Relaxed structures from a DFT study of atomic H adsorbed on fluorinated wurtzite ZnO(10-10), with 11.9 F per nm²

They can include metastable forms and reference structures, such as a clean host or a free molecule. Learned potentials proposed many of the starting structures, and made any amorphous part.

A slab (F32HO48Zn64, net moment 1 μB), relaxed in r2SCAN+rVV10 with the first 72 atoms held:
145
Lattice="12.9027 0 0 0 10.3924 0 0 0 30" pbc="T T F"
F 0.228 5.084 5
F 6.679 5.086 5.002
F 0.231 10.291 5
F 6.679 10.28 5.001
F 3.348 4.795 5.56
F 9.8 4.792 5.567
F 3.35 9.99 5.565
F 9.803 9.985 5.575
Zn 5.143 0.086 6.165
Zn 11.598 0.092 6.163
Zn 5.142 5.278 6.165
Zn 11.596 5.282 6.166
Zn 1.609 5.006 6.352
Zn 8.059 5.004 6.354
Zn 1.609 10.204 6.354
Zn 8.057 10.197 6.355
O 4.894 1.881 6.752
O 11.345 1.885 6.753
O 4.891 7.072 6.755
O 11.343 7.074 6.755
F 1.657 1.815 6.924
F 8.106 1.809 6.923
F 1.655 7.01 6.924
F 8.105 7.008 6.924
Zn 6.365 2.623 7.646
Zn 12.816 2.628 7.646
O 0.067 4.546 7.565
O 6.515 4.541 7.564
Zn 6.362 7.818 7.645
Zn 12.815 7.821 7.645
O 0.065 9.74 7.562
O 6.511 9.736 7.564
Zn 3.394 2.386 7.68
Zn 9.843 2.387 7.68
Zn 3.392 7.582 7.68
Zn 9.842 7.583 7.68
F 2.96 4.326 7.984
F 9.396 4.321 7.989
F 2.952 9.521 7.987
F 9.393 9.515 7.994
Zn 0.012 5.168 9.414
Zn 6.463 5.165 9.413
Zn 0.011 10.362 9.412
Zn 6.462 10.361 9.413
O 0.015 1.943 9.505
O 6.466 1.941 9.506
O 0.015 7.141 9.506
O 6.466 7.138 9.506
O 3.229 1.921 9.574
O 9.68 1.92 9.573
O 3.228 7.118 9.574
O 9.68 7.115 9.574
Zn 3.212 5.186 9.766
Zn 9.664 5.185 9.766
Zn 3.213 10.382 9.767
Zn 9.664 10.382 9.767
Zn 1.595 2.583 10.441
Zn 4.875 2.57 10.447
Zn 8.046 2.583 10.441
Zn 11.327 2.569 10.447
Zn 1.595 7.781 10.441
Zn 4.876 7.765 10.447
Zn 8.047 7.78 10.441
Zn 11.326 7.766 10.447
O 1.552 4.545 10.519
O 4.884 4.542 10.481
O 8.002 4.544 10.52
O 11.336 4.541 10.481
O 1.551 9.742 10.519
O 4.884 9.737 10.481
O 8.002 9.741 10.52
O 11.336 9.738 10.481
O 1.551 1.961 12.328
O 8.008 1.98 12.326
Zn 4.9 5.197 12.32
Zn 11.346 5.176 12.347
O 1.549 7.169 12.328
O 7.991 7.158 12.322
Zn 4.907 10.383 12.319
Zn 11.362 10.382 12.335
Zn 8.044 0.015 12.35
O 4.909 1.964 12.353
O 11.351 1.966 12.357
Zn 1.558 5.204 12.36
Zn 8.012 5.195 12.37
O 4.88 7.163 12.359
O 11.333 7.155 12.363
Zn 1.566 10.387 12.365
Zn 3.22 2.602 13.019
Zn 9.679 2.615 13.067
Zn 3.206 7.8 13.068
Zn 9.657 7.81 13.055
O 3.244 4.543 13.22
O 9.668 4.557 13.242
O 3.251 9.747 13.242
O 9.691 9.751 13.228
O 6.468 9.729 13.303
Zn 0.015 2.605 13.423
Zn 6.474 2.639 13.388
O 0.013 4.578 13.362
O 6.429 4.617 13.41
Zn 0.003 7.792 13.419
Zn 6.461 7.761 13.413
O 0.012 9.765 13.354
F 9.462 1.796 14.879
F 3.087 1.887 14.893
F 2.987 6.936 14.891
F 9.288 6.967 14.856
Zn 6.508 0.087 15.055
Zn 3.334 4.978 15.07
Zn 9.819 5.032 15.123
Zn 9.907 10.238 15.096
Zn 3.425 10.279 15.068
Zn 12.825 0.086 15.186
O 6.559 2.013 15.238
Zn 6.362 5.349 15.212
Zn 12.804 5.285 15.2
O 0.072 2.008 15.293
O 0.091 7.205 15.291
O 6.42 7.28 15.348
F 1.717 9.73 15.897
F 8.154 9.68 15.89
F 1.675 4.48 15.982
F 8.056 4.543 15.979
O 4.853 4.451 16.134
O 11.314 4.559 16.081
O 11.36 9.757 16.115
O 4.942 10.209 16.183
Zn 1.647 7.728 16.447
Zn 1.564 2.461 16.518
Zn 8.011 2.52 16.502
Zn 8.089 7.701 16.483
Zn 5.067 1.986 16.616
Zn 11.549 2.758 16.659
Zn 11.636 7.959 16.683
Zn 5.215 8.315 16.685
H 4.752 4.705 17.062
F 3.439 7.751 17.226
F 9.735 2.364 17.311
F 9.833 7.461 17.265
F 3.298 2.266 17.35
F 6.542 2.44 17.802
F 0.301 7.803 17.834
F 6.73 8.026 17.845
F 0.169 2.58 17.856

A slab (F32HO48Zn64, net moment 1 μB), relaxed in r2SCAN+rVV10 with the first 72 atoms held:
145
Lattice="12.9027 0 0 0 10.3924 0 0 0 30" pbc="T T F"
F 0.228 5.084 5
F 6.679 5.086 5.002
F 0.231 10.291 5
F 6.679 10.28 5.001
F 3.348 4.795 5.56
F 9.8 4.792 5.567
F 3.35 9.99 5.565
F 9.803 9.985 5.575
Zn 5.143 0.086 6.165
Zn 11.598 0.092 6.163
Zn 5.142 5.278 6.165
Zn 11.596 5.282 6.166
Zn 1.609 5.006 6.352
Zn 8.059 5.004 6.354
Zn 1.609 10.204 6.354
Zn 8.057 10.197 6.355
O 4.894 1.881 6.752
O 11.345 1.885 6.753
O 4.891 7.072 6.755
O 11.343 7.074 6.755
F 1.657 1.815 6.924
F 8.106 1.809 6.923
F 1.655 7.01 6.924
F 8.105 7.008 6.924
Zn 6.365 2.623 7.646
Zn 12.816 2.628 7.646
O 0.067 4.546 7.565
O 6.515 4.541 7.564
Zn 6.362 7.818 7.645
Zn 12.815 7.821 7.645
O 0.065 9.74 7.562
O 6.511 9.736 7.564
Zn 3.394 2.386 7.68
Zn 9.843 2.387 7.68
Zn 3.392 7.582 7.68
Zn 9.842 7.583 7.68
F 2.96 4.326 7.984
F 9.396 4.321 7.989
F 2.952 9.521 7.987
F 9.393 9.515 7.994
Zn 0.012 5.168 9.414
Zn 6.463 5.165 9.413
Zn 0.011 10.362 9.412
Zn 6.462 10.361 9.413
O 0.015 1.943 9.505
O 6.466 1.941 9.506
O 0.015 7.141 9.506
O 6.466 7.138 9.506
O 3.229 1.921 9.574
O 9.68 1.92 9.573
O 3.228 7.118 9.574
O 9.68 7.115 9.574
Zn 3.212 5.186 9.766
Zn 9.664 5.185 9.766
Zn 3.213 10.382 9.767
Zn 9.664 10.382 9.767
Zn 1.595 2.583 10.441
Zn 4.875 2.57 10.447
Zn 8.046 2.583 10.441
Zn 11.327 2.569 10.447
Zn 1.595 7.781 10.441
Zn 4.876 7.765 10.447
Zn 8.047 7.78 10.441
Zn 11.326 7.766 10.447
O 1.552 4.545 10.519
O 4.884 4.542 10.481
O 8.002 4.544 10.52
O 11.336 4.541 10.481
O 1.551 9.742 10.519
O 4.884 9.737 10.481
O 8.002 9.741 10.52
O 11.336 9.738 10.481
Zn 11.354 0.002 12.319
O 1.539 1.963 12.324
O 8 1.969 12.326
Zn 4.906 5.179 12.34
Zn 11.362 5.188 12.323
O 1.558 7.167 12.32
O 8.005 7.168 12.335
O 11.353 7.16 12.346
Zn 4.899 10.374 12.343
Zn 1.563 0 12.366
Zn 8.01 0.006 12.36
O 4.887 1.959 12.364
O 11.338 1.969 12.358
Zn 1.588 5.201 12.36
Zn 8.008 5.202 12.361
O 4.899 7.159 12.363
Zn 9.659 2.634 13.032
Zn 9.673 7.795 13.038
Zn 3.209 2.608 13.058
Zn 3.224 7.806 13.062
O 3.237 4.548 13.235
O 9.691 4.574 13.227
O 3.22 9.748 13.232
O 9.7 9.742 13.226
O 0.014 4.561 13.333
Zn 0.011 2.592 13.411
Zn 6.46 2.594 13.426
O 6.463 4.567 13.356
Zn 0.022 7.796 13.379
Zn 6.465 7.802 13.427
O 6.465 9.775 13.366
O 12.884 9.776 13.387
F 2.866 1.758 14.859
F 9.449 1.802 14.86
F 2.923 6.977 14.867
F 9.606 7.074 14.918
Zn 3.424 5.033 15.108
Zn 9.878 5.047 15.078
Zn 12.871 5.265 15.134
Zn 3.388 10.217 15.112
Zn 9.77 10.252 15.053
Zn 6.344 0.088 15.204
Zn 12.861 0.132 15.165
Zn 6.386 5.274 15.189
O 6.539 2.004 15.302
O 12.9 2.039 15.317
O 0.044 7.209 15.256
O 6.554 7.198 15.296
F 1.674 4.475 15.909
F 8.164 4.49 15.912
F 1.624 9.704 15.947
F 8.137 9.706 15.98
O 4.9 4.58 16.109
O 4.868 9.723 16.081
O 11.353 4.773 16.173
O 11.293 9.728 16.156
Zn 1.629 2.486 16.483
Zn 8.097 2.494 16.479
Zn 1.578 7.692 16.486
Zn 8.031 7.683 16.515
Zn 11.512 7.59 16.565
Zn 5.181 2.783 16.682
Zn 11.628 2.948 16.684
Zn 5.118 7.929 16.671
H 11.198 10.101 17.046
F 3.379 2.287 17.266
F 9.876 2.269 17.26
F 3.305 7.497 17.293
F 9.765 7.569 17.358
F 0.247 2.63 17.847
F 6.736 2.622 17.846
F 0.119 7.82 17.782
F 6.644 7.776 17.863
